Relaxed point defects in BaCdTiTe4 (Ama2)

Each is one defect in a periodic cell, named by the atoms that it adds and removes. Nearby atoms may have rearranged, and its site needn't be the most stable one. Unless it was free, the lattice is the bulk crystal's, which may come from another functional.

Ta in place of one Ti atom (Ba16Cd16TaTe64Ti15, charge +1), relaxed in r2SCAN+rVV10:
112
Lattice="-12.2625 -12.1902 0 12.2625 -12.1902 0 0 -12.1902 13.5726" pbc="T T T"
Ba -0.013 -24.378 0.037
Ba -6.124 -12.18 0.039
Ba -0.007 -12.196 0.027
Ba 6.137 -12.193 0.028
Te 0.911 -21.167 1.424
Te -5.212 -15.415 1.421
Te -0.918 -15.408 1.424
Te 7.052 -15.397 1.429
Te -7.039 -8.969 1.425
Te 0.922 -8.963 1.427
Te 5.213 -8.957 1.423
Te -0.915 -3.228 1.418
Te -9.199 -12.98 1.744
Te 3.064 -12.992 1.746
Te -3.071 -11.398 1.746
Te 9.195 -11.396 1.747
Te -3.082 -19.323 1.816
Te 3.069 -17.26 1.825
Te -3.049 -7.135 1.818
Te 3.068 -5.063 1.811
Cd 3.068 -21.276 3.25
Ti -3.064 -21.488 3.311
Cd -3.067 -15.295 3.287
Cd 9.207 -15.295 3.286
Ti -9.196 -15.084 3.298
Ti 3.067 -15.089 3.312
Ti -3.065 -9.301 3.311
Cd 3.069 -9.097 3.295
Ba -6.136 -18.283 3.432
Ba -0.046 -18.273 3.387
Ba 6.172 -18.274 3.385
Ba 0.002 -6.1 3.432
Te 0.922 -27.248 4.81
Te -5.209 -21.514 4.817
Te -0.914 -21.513 4.824
Te 7.047 -21.505 4.822
Te -7.05 -15.052 4.807
Te 0.924 -15.085 4.826
Te 5.21 -15.08 4.826
Te -0.919 -9.329 4.815
Te -9.2 -19.078 5.139
Te -3.067 -17.504 5.136
Te 9.198 -17.504 5.135
Te -3.071 -25.427 5.21
Te 3.068 -23.365 5.189
Te 3.066 -19.068 5.17
Te -3.053 -13.236 5.213
Te 3.071 -11.156 5.216
Cd -3.069 -21.381 6.684
Ti -9.197 -21.176 6.706
Ta 3.064 -21.202 6.699
Ti -3.054 -15.407 6.701
Ti 9.187 -15.407 6.7
Cd -9.193 -15.199 6.676
Cd 3.068 -15.193 6.693
Cd -3.057 -9.192 6.683
Ba -6.139 -24.374 6.818
Ba -0.043 -24.427 6.815
Ba -6.09 -12.236 6.815
Ba 0.001 -12.191 6.818
Te -0.923 -27.621 8.2
Te -7.046 -21.164 8.21
Te 0.907 -21.168 8.205
Te 5.223 -21.165 8.203
Te -5.204 -15.424 8.205
Te -0.914 -15.428 8.22
Te 7.05 -15.421 8.224
Te 0.916 -8.978 8.211
Te 3.067 -25.167 8.514
Te -3.063 -23.585 8.535
Te 3.066 -12.982 8.532
Te -3.068 -11.395 8.536
Te -3.044 -19.319 8.609
Te 9.181 -19.32 8.606
Te 3.069 -17.257 8.62
Te -9.195 -17.246 8.609
Cd -3.058 -27.478 10.079
Ti 3.066 -27.265 10.092
Ti -3.06 -21.485 10.099
Ti 9.194 -21.484 10.099
Cd -9.195 -21.283 10.071
Cd 3.066 -21.287 10.113
Cd -3.064 -15.288 10.079
Ti 3.066 -15.077 10.094
Ba 0.006 -30.479 10.201
Ba -6.141 -18.284 10.204
Ba -0.02 -18.253 10.248
Ba 6.148 -18.245 10.251
Te -0.921 -33.696 11.606
Te 0.922 -27.254 11.603
Te -7.05 -27.238 11.601
Te 5.213 -27.249 11.599
Te -5.207 -21.499 11.607
Te -0.909 -21.507 11.603
Te 7.044 -21.504 11.602
Te 0.923 -15.048 11.606
Te 3.064 -31.265 11.925
Te -3.052 -29.687 11.931
Te 3.065 -19.082 11.924
Te -3.081 -17.494 11.932
Te -3.061 -25.415 12
Te 9.202 -25.414 12
Te 3.065 -23.359 11.999
Te -9.195 -23.335 12.003
Ti 3.068 -33.358 13.486
Ti -3.064 -27.583 13.488
Cd 3.07 -27.386 13.468
Cd -3.062 -21.385 13.469
Cd 9.198 -21.384 13.468
Ti 3.067 -21.187 13.498
Ti -3.066 -15.392 13.489
Cd 3.07 -15.193 13.467

Ta in place of one Ti atom (Ba8Cd8TaTe32Ti7, charge +1), loosely relaxed in HSE06:
56
Lattice="0 0 -13.5726 0 12.1902 -6.7863 12.2625 0 -6.7863" pbc="T T T"
Ba 12.231 6.162 -23.665
Te 9.175 6.905 -22.012
Te 9.186 11.152 -21.912
Ti 9.182 8.989 -20.448
Ba 12.246 0.002 -20.33
Ba 6.144 12.146 -20.332
Ba 12.21 12.15 -20.321
Te 11.322 8.968 -18.955
Te 7.055 8.978 -18.948
Te 9.188 0.816 -18.62
Te 3.067 11.379 -18.627
Te 9.165 5.058 -18.522
Te 3.061 7.127 -18.498
Ti 9.192 2.898 -17.054
Cd 9.197 9.111 -17.073
Ti 3.066 9.308 -17.055
Ba 12.216 6.133 -16.975
Ba 6.161 6.129 -16.88
Te 7.056 2.891 -15.562
Te 11.334 2.876 -15.559
Te 0.938 9.349 -15.552
Te 5.198 9.333 -15.551
Te 3.066 5.28 -15.235
Te 9.209 6.907 -15.224
Te 3.066 1.031 -15.124
Te 9.212 11.152 -15.126
Cd 9.201 3.015 -13.683
Ti 3.067 3.205 -13.658
Ti 9.209 8.99 -13.659
Cd 3.072 9.15 -13.674
Ba 6.187 12.121 -13.54
Te 0.929 3.226 -12.163
Te 5.204 3.221 -12.151
Te 7.07 8.958 -12.169
Te 11.338 8.971 -12.152
Te 9.192 0.815 -11.835
Te 3.064 11.375 -11.845
Te 9.233 5.058 -11.735
Te 3.062 7.122 -11.719
Ti 9.204 2.897 -10.268
Cd 3.065 3.072 -10.319
Cd 9.203 9.112 -10.285
Ti 3.069 9.299 -10.262
Ba 6.184 6.093 -10.198
Te 7.063 2.876 -8.777
Te 11.341 2.888 -8.768
Te 0.936 9.298 -8.771
Te 5.2 9.292 -8.759
Te 3.059 1.016 -8.356
Te 3.064 5.293 -8.412
Cd 9.203 3.015 -6.897
Ta 3.063 3.184 -6.878
Cd 3.068 9.149 -6.889
Te 0.919 3.216 -5.392
Te 5.207 3.213 -5.381
Cd 3.065 3.066 -3.47

Ta in place of one Ti atom (Ba8Cd8TaTe32Ti7, atomic moments summing to 0.9 μB), relaxed in HSE06:
56
Lattice="0 0 -13.5726 0 12.1902 -6.7863 12.2625 0 -6.7863" pbc="T T T"
Te 9.161 6.907 -22.016
Te 9.18 11.156 -21.912
Ti 9.169 8.991 -20.45
Ba 12.23 12.168 -20.324
Te 11.317 8.977 -18.967
Te 7.052 8.971 -18.937
Te 9.188 0.809 -18.613
Te 3.064 11.396 -18.631
Te 9.146 5.06 -18.504
Te 3.062 7.151 -18.531
Cd 9.199 9.116 -17.072
Ti 3.066 9.318 -17.074
Ti 9.172 2.893 -17.043
Ba 12.234 6.067 -16.999
Ba 0.02 6.149 -16.875
Ba 6.118 6.127 -16.88
Te 5.201 9.349 -15.567
Te 0.934 9.357 -15.571
Te 7.038 2.882 -15.545
Te 11.309 2.88 -15.544
Te 3.062 5.304 -15.322
Te 3.062 0.982 -15.175
Te 9.215 6.91 -15.228
Te 9.221 11.158 -15.121
Cd 9.186 3.013 -13.67
Ti 9.219 8.993 -13.66
Cd 3.072 9.143 -13.694
Ba 0.025 0.029 -13.555
Ba 6.101 0.022 -13.559
Ti 3.066 3.215 -13.648
Ba 6.17 12.143 -13.54
Te 7.073 8.959 -12.175
Te 11.346 8.988 -12.153
Te 0.886 3.205 -12.077
Te 5.256 3.188 -12.084
Te 3.064 11.356 -11.866
Te 9.199 0.807 -11.828
Te 9.241 5.058 -11.724
Te 3.068 7.115 -11.737
Ti 9.216 2.892 -10.259
Cd 3.076 3.067 -10.33
Cd 9.206 9.112 -10.288
Ti 3.064 9.291 -10.269
Ba 6.157 6.063 -10.211
Te 7.089 2.868 -8.751
Te 11.349 2.889 -8.75
Te 0.929 9.288 -8.775
Te 5.205 9.26 -8.778
Te 3.066 5.299 -8.413
Te 3.063 1.014 -8.35
Cd 9.215 3.016 -6.879
Ta 3.062 3.187 -6.878
Cd 3.072 9.171 -6.905
Te 0.912 3.216 -5.389
Te 5.213 3.208 -5.385
Cd 3.066 3.045 -3.46
